Relaxed point defects in Cu2SnZnTe2Se2 (C2)

Each is one defect in a periodic cell, named by the atoms that it adds and removes. Nearby atoms may have rearranged, and its site needn't be the most stable one. Unless it was free, the lattice is the bulk crystal's, which may come from another functional.

Te in place of one Zn atom (Cu12Se12Sn6Te13Zn5, charge +1, atomic moments summing to 0.7 μB), loosely relaxed in r2SCAN+rVV10:
48
Lattice="-8.3691 -5.8599 4.1533 -8.3691 5.8599 4.1533 -8.363 0 -8.294" pbc="T T T"
Cu -8.373 -0.013 -8.173
Se -12.512 -1.491 -6.086
Cu -12.465 -0.014 -4.201
Te -14.422 1.657 -4.219
Te -10.582 1.67 -4.175
Te -14.835 -4.157 -4.053
Sn -16.669 0.092 -4.1
Sn -8.358 0.069 -4.118
Te -18.834 -2.021 -2.454
Se -12.402 -1.342 -2.181
Zn -10.371 -2.73 -2.124
Zn -14.62 3.142 -2.089
Cu -10.443 3.156 -2.137
Se -16.754 4.422 -2.106
Cu -14.308 -2.736 -2.037
Se -8.314 -1.405 -1.957
Cu -18.811 3.159 -2.013
Se -12.505 4.414 -1.977
Se -16.215 -1.322 -1.894
Te -18.665 1.526 -0.068
Te -10.29 1.686 -0.068
Te -14.44 -4.244 -0.02
Te -10.628 -4.221 0.003
Cu -8.401 -0.043 0.028
Sn -21.009 0.069 0.045
Sn -12.521 0.079 0.011
Te -6.481 1.646 0.041
Cu -12.522 5.781 -0.004
Cu -16.641 -0.038 0.086
Sn -4.254 0.027 0.091
Te -14.77 1.686 0.07
Cu -10.449 -2.673 2.001
Se -16.739 -1.429 2.042
Se -8.394 -1.389 2.015
Se -12.614 4.49 2.018
Zn -14.603 -2.699 2.083
Zn -6.312 -2.717 2.073
Zn -10.553 3.148 2.084
Cu -6.621 3.096 2.1
Cu -14.653 3.232 2.074
Se -12.495 -1.403 2.172
Se -8.507 4.521 2.256
Te -10.318 -4.23 3.996
Te -14.532 1.689 4.069
Cu -12.587 0.022 4.155
Sn -16.739 0.058 4.187
Te -10.625 1.658 4.222
Se -13.134 -1.261 6.113

Cu in place of one Se atom (Cu13Se11Sn6Te12Zn6, charge +1), loosely relaxed in r2SCAN+rVV10:
48
Lattice="-8.3691 -5.8599 4.1533 -8.3691 5.8599 4.1533 -8.363 0 -8.294" pbc="T T T"
Se -12.536 -1.34 -6.106
Te -14.506 1.725 -4.218
Te -14.714 -4.273 -4.106
Cu -12.594 0.021 -4.104
Sn -8.41 0.104 -4.095
Te -10.667 1.731 -4.133
Cu -4.176 0.05 -3.971
Zn -10.466 -2.711 -2.169
Se -12.586 -1.392 -2.165
Cu -14.652 -2.665 -2.14
Zn -18.847 -2.634 -2.122
Cu -18.894 3.196 -2.054
Cu -10.152 3.162 -2.131
Zn -14.718 3.287 -2.13
Se -16.837 4.518 -2.128
Se -16.688 -1.4 -2.01
Se -8.368 -1.409 -1.962
Cu -12.409 4.235 -1.685
Te -14.483 -4.233 -0.133
Cu -16.715 0.07 -0.087
Te -18.748 1.592 -0.086
Te -10.368 1.748 -0.079
Te -10.62 -4.231 -0.022
Cu -8.424 0.009 -0.023
Sn -12.592 0.07 0
Sn -4.202 0.115 0.019
Te -6.477 1.684 0.012
Te -14.796 1.778 -0.008
Sn -20.912 -0.19 0.322
Se -16.635 -1.287 1.917
Zn -14.571 -2.714 2.028
Cu -10.432 -2.688 2.035
Se -8.391 -1.385 1.956
Cu -6.251 3.215 2.025
Se -12.6 4.445 2.008
Zn -6.247 -2.705 2.098
Cu -14.681 3.199 2.092
Zn -10.45 3.199 2.1
Se -12.468 -1.409 2.18
Se -8.318 4.453 2.163
Te -10.3 -4.198 4.069
Sn -8.386 0.091 4.138
Te -14.47 1.667 4.09
Cu -12.554 -0.043 4.197
Sn -16.697 0.086 4.176
Te -10.64 1.674 4.194
Se -12.582 -1.375 6.195
Cu -16.715 0.004 8.294

Cu in place of one Se atom (Cu13Se11Sn6Te12Zn6, charge -1), loosely relaxed in r2SCAN+rVV10:
48
Lattice="-8.3691 -5.8599 4.1533 -8.3691 5.8599 4.1533 -8.363 0 -8.294" pbc="T T T"
Se -12.523 -1.312 -5.987
Cu -16.692 -5.852 -4.086
Te -14.724 -4.201 -4.128
Cu -12.559 0.134 -4.056
Sn -16.711 0.159 -4.102
Sn -8.405 0.182 -4.089
Te -14.479 1.861 -4.107
Te -10.646 1.868 -4.002
Se -12.538 -1.398 -2.195
Cu -14.648 -2.664 -2.078
Zn -10.381 -2.707 -2.137
Zn -18.895 -2.632 -2.098
Cu -18.842 3.284 -2.077
Se -16.679 4.516 -2.063
Se -16.702 -1.398 -1.978
Se -8.234 -1.431 -2.014
Cu -10.825 3.494 -1.885
Zn -14.32 3.55 -1.943
Cu -12.521 5.332 -1.013
Cu -12.655 3.027 -0.254
Te -14.374 -4.321 -0.142
Te -10.743 -4.316 -0.08
Te -10.349 1.575 -0.09
Te -18.734 1.679 -0.113
Cu -16.912 -0.092 0.043
Cu -8.262 -0.117 -0.003
Sn -4.202 -0.031 -0.012
Te -14.82 1.494 -0.049
Sn -12.566 -0.114 0.085
Te -6.454 1.678 0.099
Sn -20.888 -0.087 0.429
Se -12.49 4.644 1.656
Cu -14.434 3.183 1.857
Cu -10.505 -2.779 2.048
Se -16.873 -1.424 2.039
Se -8.433 -1.39 2.025
Zn -10.454 3.247 1.996
Zn -14.65 -2.794 2.061
Zn -6.251 -2.651 2.112
Cu -6.233 3.273 2.094
Se -8.31 4.519 2.154
Se -12.54 -1.481 2.334
Te -14.481 1.772 4.03
Te -10.312 -4.225 4.141
Sn -16.718 0.141 4.148
Cu -12.566 0.048 4.225
Te -10.633 1.766 4.16
Se -12.57 -1.267 6.232

Cu in place of one Se atom (Cu13Se11Sn6Te12Zn6, charge -3), loosely relaxed in r2SCAN+rVV10:
48
Lattice="-8.3691 -5.8599 4.1533 -8.3691 5.8599 4.1533 -8.363 0 -8.294" pbc="T T T"
Cu -8.334 -0.003 -8.252
Se -12.597 -1.325 -5.992
Sn -16.53 0.152 -4.204
Te -14.738 -4.204 -4.116
Cu -12.723 0.081 -4.051
Sn -8.503 0.376 -4.025
Te -10.963 2.03 -3.986
Te -14.286 2.133 -3.861
Cu -12.435 3.684 -2.541
Se -12.584 -1.395 -2.171
Zn -10.429 -2.727 -2.084
Zn -18.942 -2.542 -2.118
Cu -14.692 -2.691 -2.043
Se -16.757 -1.427 -1.962
Se -8.342 -1.391 -1.995
Cu -18.86 3.339 -2.024
Se -16.776 4.621 -2.002
Cu -10.103 3.123 -1.86
Zn -14.532 3.731 -1.439
Cu -12.706 5.314 -0.7
Te -10.817 -4.444 -0.102
Te -14.307 -4.294 -0.082
Te -18.72 1.698 -0.092
Cu -16.866 -0.058 0.002
Cu -8.279 -0.097 0.025
Sn -4.213 -0.067 -0.041
Sn -12.589 0.063 -0.007
Te -14.895 1.556 0.059
Te -10.262 1.559 0.054
Te -6.403 1.657 0.147
Sn -20.882 -0.086 0.17
Se -12.592 4.534 1.722
Se -8.485 -1.557 1.894
Cu -10.511 -2.887 1.984
Se -16.607 -1.365 2.02
Cu -14.62 3.218 1.998
Zn -14.499 -2.787 2.108
Zn -6.318 -2.69 2.079
Zn -10.512 3.243 2.085
Se -12.439 -1.418 2.16
Cu -6.175 3.252 2.169
Se -8.314 4.464 2.181
Cu -12.483 0.118 4.006
Te -10.346 -4.246 4.146
Te -14.457 1.72 4.051
Sn -16.707 0.139 4.2
Te -10.573 1.792 4.221
Se -12.594 -1.193 5.969

Cu in place of one Te atom (Cu13Se12Sn6Te11Zn6, charge -1), loosely relaxed in r2SCAN+rVV10:
48
Lattice="-8.3691 -5.8599 4.1533 -8.3691 5.8599 4.1533 -8.363 0 -8.294" pbc="T T T"
Se -12.649 -1.434 -6.069
Cu -12.547 0.044 -4.185
Cu -4.227 -0.001 -4.173
Sn -8.391 0.086 -4.163
Te -14.494 1.722 -4.218
Te -10.626 1.725 -4.172
Cu -15.397 -4.217 -3.989
Cu -14.654 -2.534 -2.303
Se -12.562 -1.363 -2.216
Zn -10.466 -2.743 -2.131
Zn -18.733 -2.559 -2.11
Cu -10.478 3.269 -2.132
Se -16.789 4.314 -2.065
Se -8.328 -1.423 -2.022
Se -16.647 -1.232 -1.994
Zn -14.568 3.123 -1.983
Cu -18.964 3.171 -1.984
Se -12.548 4.491 -2.013
Te -14.525 -4.148 -0.302
Cu -8.32 0.08 -0.131
Te -6.289 1.638 -0.081
Te -10.31 1.688 -0.14
Cu -16.862 0.075 0.036
Sn -12.563 0.069 0.005
Sn -21.536 0.227 0.038
Te -18.975 1.545 -0.031
Te -10.641 -4.177 0.074
Sn -3.899 0.115 0.07
Te -14.837 1.663 0.179
Se -8.41 -1.196 1.918
Zn -14.631 -2.691 1.975
Se -16.752 -1.367 1.977
Cu -6.164 3.149 1.961
Zn -10.528 3.164 2.013
Se -12.578 4.521 1.993
Cu -10.391 -2.586 2.072
Se -8.293 4.337 2.101
Se -12.517 -1.397 2.185
Cu -14.6 3.184 2.267
Zn -6.461 -2.651 2.564
Te -9.697 -4.051 4.085
Sn -8.428 0.197 4.103
Cu -12.636 -0.005 4.179
Sn -16.747 0.09 4.165
Te -10.706 1.72 4.187
Cu -8.454 5.444 4.173
Te -14.557 1.715 4.367
Se -12.549 -1.357 6.168

Cu in place of one Te atom (Cu13Se12Sn6Te11Zn6, charge -3), loosely relaxed in r2SCAN+rVV10:
48
Lattice="-8.3691 -5.8599 4.1533 -8.3691 5.8599 4.1533 -8.363 0 -8.294" pbc="T T T"
Se -12.534 -1.359 -6.094
Cu -12.334 0.178 -4.274
Te -14.414 1.702 -4.272
Cu -4.38 0.003 -4.174
Te -10.347 1.717 -4.128
Cu -15.399 -4.34 -3.99
Sn -7.997 -0.079 -4.001
Cu -14.536 -2.454 -2.76
Se -12.465 -1.263 -2.365
Se -16.782 4.271 -2.16
Zn -10.531 -2.814 -2.075
Zn -18.64 -2.624 -2.051
Cu -10.459 3.29 -2.116
Se -16.571 -1.232 -2.014
Cu -18.918 3.144 -1.986
Zn -14.633 3.086 -2.025
Se -12.585 4.449 -1.983
Se -8.421 -1.684 -1.678
Te -14.338 -3.817 -0.5
Te -6.359 1.628 -0.198
Te -10.356 1.66 -0.136
Sn -12.578 -0.017 -0.024
Cu -8.38 0.042 -0.042
Sn -21.561 0.119 0.019
Cu -16.859 0.065 0.018
Sn -3.95 0.122 -0.007
Te -19.011 1.506 -0.034
Te -10.711 -4.257 0.131
Te -14.817 1.644 0.2
Zn -14.591 -2.641 1.841
Cu -6.173 3.104 1.876
Se -16.733 -1.323 2.003
Se -8.357 -1.229 2.012
Zn -10.572 3.159 1.984
Se -8.317 4.3 2.006
Se -12.67 4.464 1.974
Cu -10.362 -2.632 2.107
Se -12.468 -1.381 2.252
Cu -14.659 3.07 2.382
Zn -6.334 -2.527 2.895
Te -9.726 -4.143 4.109
Sn -8.386 0.23 4.138
Cu -8.403 5.361 4.082
Cu -12.626 -0.036 4.236
Sn -16.705 0.179 4.173
Te -10.706 1.71 4.174
Te -14.476 1.705 4.584
Se -12.494 -1.464 6.157

Cu in place of one Zn atom (Cu13Se12Sn6Te12Zn5, charge -1), loosely relaxed in r2SCAN+rVV10:
48
Lattice="-8.3691 -5.8599 4.1533 -8.3691 5.8599 4.1533 -8.363 0 -8.294" pbc="T T T"
Se -12.51 -1.392 -6.135
Te -14.485 1.666 -4.21
Te -10.626 1.719 -4.16
Te -14.807 -4.182 -4.094
Cu -12.519 0.009 -4.147
Sn -16.718 0.054 -4.081
Sn -8.431 0.109 -4.122
Se -12.562 -1.374 -2.161
Cu -18.816 -2.659 -2.067
Zn -10.453 -2.69 -2.092
Cu -14.633 -2.625 -2.068
Cu -18.815 3.205 -2.067
Zn -14.637 3.183 -2.081
Cu -10.456 3.185 -2.091
Se -16.753 4.488 -2.146
Se -16.724 -1.445 -1.964
Se -8.327 -1.415 -1.974
Se -12.513 4.469 -1.992
Te -14.496 -4.201 -0.064
Te -18.668 1.648 -0.06
Te -10.304 1.662 -0.062
Cu -16.72 -0.037 -0.011
Cu -8.372 -0.026 0.007
Cu -0.018 0.002 -0.01
Sn -20.933 0.06 -0.033
Sn -12.555 0.07 0.023
Sn -4.143 0.103 0
Te -14.806 1.671 0.045
Cu -12.557 5.846 0.004
Te -10.633 -4.182 0.05
Te -6.436 1.656 0.056
Se -16.756 -1.387 2
Se -8.388 -1.379 2.008
Se -12.576 4.469 1.991
Zn -14.636 -2.704 2.081
Cu -10.442 -2.685 2.109
Zn -6.27 -2.678 2.072
Cu -14.635 3.192 2.084
Zn -10.458 3.178 2.073
Cu -6.256 3.226 2.074
Se -12.507 -1.419 2.185
Se -8.331 4.458 2.17
Te -14.489 1.651 4.099
Te -10.296 -4.159 4.157
Cu -12.555 -0.039 4.178
Sn -16.746 0.081 4.167
Te -10.622 1.664 4.194
Se -12.539 -1.428 6.137

Cu in place of one Sn atom (Cu13Se12Sn5Te12Zn6, charge -3), relaxed in r2SCAN+rVV10:
48
Lattice="-8.3691 -5.8599 4.1533 -8.3691 5.8599 4.1533 -8.363 0 -8.294" pbc="T T T"
Se -12.539 -1.421 -6.113
Cu -12.668 0.035 -4.181
Te -14.693 1.567 -4.204
Te -14.797 -4.161 -4.11
Sn -8.395 0.093 -4.144
Te -10.68 1.655 -4.131
Se -12.596 -1.347 -2.173
Zn -14.632 3.105 -2.186
Zn -10.485 -2.668 -2.087
Cu -14.708 -2.578 -2.08
Se -16.708 -1.274 -2.103
Cu -18.846 3.169 -2.124
Cu -10.444 3.176 -2.085
Se -16.762 4.468 -2.148
Zn -18.698 -2.597 -2.04
Se -8.337 -1.401 -1.969
Se -12.518 4.451 -1.975
Te -14.497 -4.177 -0.086
Te -18.679 1.667 -0.056
Te -10.644 -4.175 0.041
Cu -16.733 -0.055 -0.045
Sn -20.934 0.063 -0.005
Sn -12.559 0.086 0.027
Sn -4.182 0.067 0.029
Te -14.818 1.685 0.043
Te -10.298 1.666 -0.039
Te -6.445 1.663 0.047
Cu -12.565 5.852 -0.008
Cu -8.379 -0.074 0.072
Zn -6.381 -2.63 2.017
Se -16.759 -1.366 1.99
Se -12.562 4.481 1.991
Zn -14.64 -2.691 2.072
Cu -10.386 -2.622 2.073
Se -8.386 -1.314 2.102
Cu -14.635 3.196 2.097
Cu -6.24 3.151 2.132
Se -12.505 -1.414 2.186
Zn -10.472 3.098 2.204
Se -8.316 4.425 2.182
Te -10.303 -4.179 4.098
Cu -8.367 0.011 4.145
Te -14.427 1.625 4.099
Cu -8.359 5.85 4.148
Cu -12.434 0.012 4.169
Sn -16.731 0.095 4.195
Te -10.427 1.556 4.216
Se -12.555 -1.408 6.124

Cu in place of one Sn atom (Cu13Se12Sn5Te12Zn6, charge -1), loosely relaxed in r2SCAN+rVV10:
48
Lattice="-8.3691 -5.8599 4.1533 -8.3691 5.8599 4.1533 -8.363 0 -8.294" pbc="T T T"
Se -12.513 -1.422 -6.128
Cu -12.655 0.03 -4.19
Te -14.71 1.52 -4.204
Te -14.81 -4.153 -4.107
Cu -4.199 0.001 -4.148
Sn -8.404 0.087 -4.15
Te -10.689 1.675 -4.113
Se -12.593 -1.357 -2.167
Zn -14.675 3.103 -2.159
Se -16.784 4.466 -2.165
Zn -10.479 -2.666 -2.09
Cu -14.705 -2.577 -2.077
Se -16.7 -1.282 -2.1
Cu -18.846 3.144 -2.121
Cu -10.459 3.201 -2.075
Zn -18.719 -2.601 -2.043
Se -8.331 -1.401 -1.977
Se -12.538 4.44 -1.965
Te -14.502 -4.171 -0.071
Te -18.678 1.645 -0.057
Te -10.625 -4.165 0.049
Cu -16.734 -0.06 -0.048
Cu -8.351 -0.05 0.039
Sn -20.954 0.076 0.018
Sn -12.543 0.104 0.01
Sn -4.184 0.078 0.017
Te -14.824 1.664 0.049
Te -10.286 1.673 -0.042
Te -6.437 1.686 0.044
Zn -6.349 -2.64 2.022
Se -16.767 -1.364 1.987
Se -12.56 4.472 1.99
Zn -14.625 -2.656 2.08
Cu -10.371 -2.596 2.07
Se -8.35 -1.301 2.052
Cu -14.638 3.2 2.084
Se -12.462 -1.375 2.181
Zn -10.464 3.101 2.202
Cu -6.227 3.133 2.173
Se -8.31 4.419 2.19
Te -10.302 -4.173 4.094
Cu -8.406 -0.047 4.114
Te -14.449 1.631 4.086
Cu -12.471 0.012 4.202
Sn -16.728 0.071 4.2
Te -10.414 1.531 4.213
Se -12.57 -1.407 6.145
Cu -16.731 -0.004 8.293

Cu in place of one Sn atom (Cu13Se12Sn5Te12Zn6, charge -2, atomic moments summing to 0.8 μB), loosely relaxed in r2SCAN+rVV10:
48
Lattice="-8.3691 -5.8599 4.1533 -8.3691 5.8599 4.1533 -8.363 0 -8.294" pbc="T T T"
Se -12.524 -1.42 -6.12
Cu -12.661 0.036 -4.184
Cu -4.198 -0.003 -4.152
Te -14.713 1.541 -4.205
Te -14.807 -4.155 -4.104
Sn -8.4 0.086 -4.148
Te -10.681 1.669 -4.122
Se -12.594 -1.355 -2.167
Zn -14.662 3.099 -2.165
Se -16.775 4.468 -2.156
Zn -10.483 -2.672 -2.09
Cu -14.708 -2.581 -2.071
Se -16.702 -1.276 -2.1
Cu -18.845 3.156 -2.119
Cu -10.456 3.193 -2.079
Zn -18.704 -2.598 -2.045
Se -8.337 -1.401 -1.976
Se -12.535 4.444 -1.972
Te -14.507 -4.18 -0.074
Te -18.683 1.652 -0.055
Te -10.624 -4.176 0.046
Cu -16.736 -0.056 -0.044
Cu -8.358 -0.056 0.048
Sn -20.94 0.073 0.008
Sn -12.553 0.099 0.014
Sn -4.179 0.074 0.024
Te -10.288 1.671 -0.043
Te -6.439 1.679 0.045
Te -14.824 1.674 0.052
Zn -6.357 -2.642 2.019
Se -16.762 -1.366 1.99
Se -12.561 4.477 1.994
Zn -14.627 -2.67 2.075
Cu -10.374 -2.605 2.069
Se -8.357 -1.31 2.066
Cu -14.637 3.2 2.091
Se -12.479 -1.389 2.176
Zn -10.468 3.1 2.198
Cu -6.233 3.145 2.157
Se -8.316 4.424 2.183
Te -10.304 -4.176 4.095
Cu -8.399 -0.027 4.118
Te -14.444 1.626 4.09
Cu -12.455 0.013 4.192
Sn -16.726 0.078 4.193
Te -10.417 1.55 4.218
Se -12.561 -1.41 6.14
Cu -16.731 -0.006 8.296

Zn in place of one Se atom (Cu12Se11Sn6Te12Zn7, charge -2), loosely relaxed in r2SCAN+rVV10:
48
Lattice="-8.3691 -5.8599 4.1533 -8.3691 5.8599 4.1533 -8.363 0 -8.294" pbc="T T T"
Se -12.383 -1.336 -6.052
Sn -8.845 0.039 -4.332
Te -14.446 1.641 -4.229
Te -14.717 -4.165 -4.143
Sn -16.759 0.109 -4.116
Cu -12.416 0.089 -4.09
Te -10.934 2.239 -3.845
Se -16.647 4.333 -2.417
Se -12.526 -1.413 -2.202
Cu -14.602 -2.697 -2.061
Zn -10.375 -2.729 -2.091
Cu -18.744 3.169 -2.087
Zn -18.963 -2.553 -2.04
Se -16.699 -1.424 -1.994
Se -8.375 -1.352 -1.988
Zn -14.637 3.147 -2.04
Zn -12.318 4.161 -1.756
Cu -10.048 3.208 -1.742
Te -14.675 -4.335 -0.107
Cu -16.805 0.024 -0.079
Te -18.773 1.632 -0.074
Te -10.726 -4.274 0.014
Cu -8.3 -0.089 0.044
Sn -12.572 0.03 -0.036
Te -6.442 1.663 0.028
Cu -12.676 5.793 0.008
Sn -20.985 -0.199 0.112
Sn -4.167 0.088 0.054
Te -14.821 1.641 0.06
Te -10.269 1.563 0.092
Zn -14.584 -2.781 1.992
Se -8.38 -1.415 2.026
Se -16.599 -1.254 1.983
Cu -14.693 3.274 2.026
Se -12.584 4.499 2.011
Cu -10.429 -2.758 2.079
Zn -6.178 -2.602 2.139
Se -12.488 -1.451 2.12
Zn -10.448 3.249 2.104
Cu -6.238 3.205 2.06
Se -8.307 4.483 2.122
Cu -12.64 0.064 3.961
Te -14.494 1.797 4.092
Te -10.274 -4.2 4.185
Sn -16.708 0.163 4.18
Te -10.672 1.664 4.162
Se -12.654 -1.27 5.926
Cu -16.663 0.033 8.243

Zn in place of one Se atom (Cu12Se11Sn6Te12Zn7, charge -4), loosely relaxed in r2SCAN+rVV10:
48
Lattice="-8.3691 -5.8599 4.1533 -8.3691 5.8599 4.1533 -8.363 0 -8.294" pbc="T T T"
Cu -8.339 0.078 -8.079
Se -12.447 -1.366 -6.006
Sn -8.819 -0.017 -4.261
Te -14.444 1.599 -4.175
Te -14.729 -4.178 -4.114
Cu -12.406 0.068 -4.059
Cu -4.172 0.038 -4.006
Te -10.909 2.208 -3.839
Se -16.738 4.198 -2.286
Se -12.492 -1.417 -2.156
Se -16.686 -1.414 -2.066
Zn -14.524 3.299 -2.137
Zn -10.388 -2.808 -1.999
Cu -14.567 -2.687 -2.046
Zn -18.958 -2.528 -2.008
Cu -18.876 3.063 -2.039
Se -8.386 -1.397 -1.921
Cu -9.937 3.295 -1.842
Zn -12.211 4.153 -1.524
Cu -16.768 0.139 -0.266
Te -14.625 -4.419 -0.156
Cu -8.363 0.015 0.01
Sn -12.555 0.063 0.012
Te -18.838 1.556 -0.009
Te -14.809 1.73 -0.029
Te -6.478 1.733 -0.009
Te -10.528 -4.329 0.108
Sn -4.224 0.107 0.106
Te -10.285 1.712 0.08
Sn -21.087 -0.339 0.223
Se -16.483 -1.284 1.612
Zn -14.58 -2.809 1.868
Se -8.358 -1.403 1.946
Cu -14.683 3.218 2.039
Cu -10.379 -2.728 2.122
Zn -6.219 -2.684 2.09
Se -12.477 -1.501 2.145
Cu -6.289 3.15 2.107
Se -12.595 4.5 2.066
Zn -10.451 3.224 2.253
Se -8.347 4.372 2.578
Cu -12.762 -0.013 3.984
Sn -8.406 0.103 4.099
Te -14.608 1.721 4.093
Te -10.306 -4.182 4.246
Sn -16.642 -0.331 4.223
Te -10.765 1.553 4.213
Se -12.699 -1.313 5.984

Zn in place of one Cu atom (Cu11Se12Sn6Te12Zn7, charge +1), loosely relaxed in r2SCAN+rVV10:
48
Lattice="-8.3691 -5.8599 4.1533 -8.3691 5.8599 4.1533 -8.363 0 -8.294" pbc="T T T"
Se -12.547 -1.371 -6.138
Te -14.483 1.664 -4.217
Te -14.82 -4.179 -4.088
Cu -12.549 -0.011 -4.13
Sn -16.689 0.062 -4.11
Sn -8.399 0.112 -4.09
Te -10.628 1.667 -4.09
Se -12.577 -1.377 -2.15
Zn -18.817 -2.707 -2.064
Cu -14.628 -2.651 -2.057
Zn -14.607 3.147 -2.075
Zn -18.824 3.165 -2.076
Cu -10.448 3.213 -2.073
Se -16.729 4.502 -2.148
Zn -10.46 -2.644 -2.038
Se -16.695 -1.423 -1.96
Se -8.322 -1.408 -1.965
Se -12.508 4.464 -1.984
Te -14.487 -4.21 -0.063
Te -10.304 1.663 -0.07
Cu -16.707 -0.038 0.004
Cu -8.373 -0.017 0.005
Sn -20.966 0.058 0.002
Sn -12.558 0.089 0.021
Sn -4.179 0.11 -0.038
Te -18.678 1.614 0.015
Cu -12.543 5.846 -0.002
Te -10.626 -4.183 0.055
Te -14.811 1.674 0.055
Te -6.447 1.664 0.053
Se -16.751 -1.392 1.996
Se -8.396 -1.371 1.999
Zn -10.44 3.214 2.03
Se -12.572 4.469 1.978
Zn -14.636 -2.7 2.074
Zn -6.31 -2.712 2.065
Cu -10.454 -2.64 2.078
Cu -14.633 3.205 2.08
Cu -6.266 3.208 2.069
Se -12.522 -1.406 2.172
Se -8.319 4.466 2.159
Te -10.298 -4.188 4.082
Te -10.627 1.627 4.125
Te -14.492 1.665 4.089
Cu -8.376 5.853 4.134
Cu -12.587 -0.038 4.16
Sn -16.747 0.09 4.152
Se -12.569 -1.398 6.134

Zn in place of one Sn atom (Cu12Se12Sn5Te12Zn7, charge -2), relaxed in r2SCAN+rVV10:
48
Lattice="-8.3691 -5.8599 4.1533 -8.3691 5.8599 4.1533 -8.363 0 -8.294" pbc="T T T"
Se -12.532 -1.42 -6.116
Cu -12.618 0.017 -4.165
Te -14.629 1.585 -4.205
Te -14.803 -4.168 -4.103
Sn -8.388 0.086 -4.141
Te -10.649 1.67 -4.133
Cu -16.727 5.848 -4.142
Se -12.584 -1.365 -2.162
Zn -14.643 3.125 -2.16
Zn -10.472 -2.683 -2.086
Zn -18.731 -2.616 -2.075
Cu -14.684 -2.604 -2.068
Se -16.704 -1.309 -2.071
Cu -18.842 3.173 -2.107
Cu -10.448 3.189 -2.085
Se -16.769 4.468 -2.146
Se -8.335 -1.403 -1.975
Se -12.522 4.451 -1.98
Te -14.496 -4.192 -0.074
Te -18.681 1.661 -0.058
Te -10.633 -4.185 0.048
Cu -16.733 -0.033 -0.029
Cu -8.374 -0.043 0.046
Sn -20.934 0.069 0.001
Sn -12.559 0.09 0.02
Sn -4.192 0.066 0.029
Te -14.816 1.686 0.048
Te -10.299 1.671 -0.047
Cu -12.56 5.844 0
Te -6.441 1.669 0.052
Zn -6.36 -2.638 2.04
Se -16.756 -1.373 1.991
Se -12.558 4.473 1.999
Zn -14.638 -2.695 2.073
Cu -10.413 -2.633 2.076
Se -8.393 -1.332 2.065
Cu -14.632 3.197 2.099
Cu -6.245 3.17 2.121
Se -12.51 -1.408 2.175
Zn -10.452 3.122 2.171
Se -8.313 4.442 2.173
Te -10.313 -4.195 4.088
Zn -8.375 0.03 4.139
Te -14.464 1.635 4.106
Cu -12.481 0.004 4.163
Sn -16.738 0.085 4.181
Te -10.486 1.583 4.206
Se -12.561 -1.398 6.132

Sn in place of one Se atom (Cu12Se11Sn7Te12Zn6, charge -2), loosely relaxed in r2SCAN+rVV10:
48
Lattice="-8.3691 -5.8599 4.1533 -8.3691 5.8599 4.1533 -8.363 0 -8.294" pbc="T T T"
Se -12.544 -1.383 -6.009
Sn -8.48 0.067 -4.284
Te -14.759 -4.178 -4.15
Te -14.531 1.674 -4.152
Cu -12.54 0.082 -4.108
Te -10.675 1.837 -3.967
Se -16.859 4.402 -2.327
Se -12.56 -1.367 -2.171
Cu -14.613 -2.664 -2.097
Zn -10.438 -2.677 -2.128
Cu -18.912 3.201 -2.123
Zn -18.877 -2.666 -2.047
Se -16.706 -1.441 -1.976
Se -8.342 -1.369 -2.023
Zn -14.743 3.247 -2.047
Cu -10.199 3.229 -1.936
Sn -12.446 4.292 -1.747
Te -14.498 -4.225 -0.094
Te -18.72 1.687 -0.109
Te -10.6 -4.163 0.027
Cu -16.836 -0.031 -0.04
Cu -8.302 -0.028 -0.033
Sn -12.579 0.103 -0.009
Te -14.887 1.607 0.047
Te -10.26 1.602 0.004
Te -6.425 1.69 0.034
Sn -20.918 -0.04 0.109
Sn -4.189 0.058 0.095
Cu -12.524 -5.763 0.207
Se -8.378 -1.408 1.924
Zn -14.555 -2.721 2.037
Se -16.613 -1.353 1.972
Cu -14.661 3.199 2.025
Se -12.581 4.488 2.036
Cu -10.425 -2.664 2.078
Zn -6.284 -2.684 2.064
Se -12.468 -1.414 2.137
Zn -10.448 3.188 2.084
Cu -6.235 3.186 2.1
Se -8.318 4.461 2.158
Te -10.298 -4.191 4.111
Cu -12.583 -0.019 4.083
Sn -8.37 0.038 4.125
Te -14.482 1.681 4.069
Sn -16.716 0.08 4.15
Te -10.646 1.638 4.168
Se -12.585 -1.335 6.071
Cu -16.703 0.029 8.257

Sn in place of one Te atom (Cu12Se12Sn7Te11Zn6, charge -2), loosely relaxed in r2SCAN+rVV10:
48
Lattice="-8.3691 -5.8599 4.1533 -8.3691 5.8599 4.1533 -8.363 0 -8.294" pbc="T T T"
Se -12.508 -1.406 -6.139
Te -14.466 1.649 -4.206
Cu -12.527 -0.041 -4.146
Sn -8.357 0.042 -4.13
Te -10.595 1.663 -4.121
Cu -16.652 5.735 -4.115
Sn -15.047 -4.049 -3.989
Zn -18.792 -2.716 -2.126
Zn -10.471 -2.739 -2.115
Se -12.58 -1.4 -2.145
Zn -14.568 3.192 -2.066
Cu -10.438 3.251 -2.14
Se -16.75 4.405 -2.131
Se -12.494 4.497 -2.06
Cu -14.646 -2.586 -2.011
Se -16.709 -1.364 -1.963
Cu -18.834 3.168 -2.043
Se -8.35 -1.435 -1.947
Te -10.328 1.751 -0.089
Te -14.494 -4.196 -0.046
Te -10.609 -4.209 0.049
Cu -16.746 -0.011 0.03
Cu -8.451 0.023 -0.042
Sn -12.513 0.077 0.034
Sn -4.188 0.127 0.015
Sn -21.199 0.24 -0.039
Te -18.726 1.595 -0.047
Te -14.805 1.646 0.031
Cu -12.553 5.831 -0.045
Te -6.499 1.664 0.062
Se -8.393 -1.344 1.931
Se -16.718 -1.378 2.008
Se -12.58 4.498 1.969
Zn -14.613 -2.715 2.103
Cu -10.414 -2.666 2.086
Cu -14.638 3.199 2.05
Zn -10.467 3.209 2.068
Cu -6.204 3.203 2.068
Zn -6.257 -2.753 2.182
Se -12.487 -1.429 2.199
Se -8.291 4.425 2.18
Te -10.212 -4.275 4.063
Sn -8.368 0.07 4.122
Te -14.456 1.683 4.085
Cu -12.552 -0.037 4.172
Sn -16.685 0.096 4.187
Te -10.618 1.676 4.184
Se -12.511 -1.41 6.148
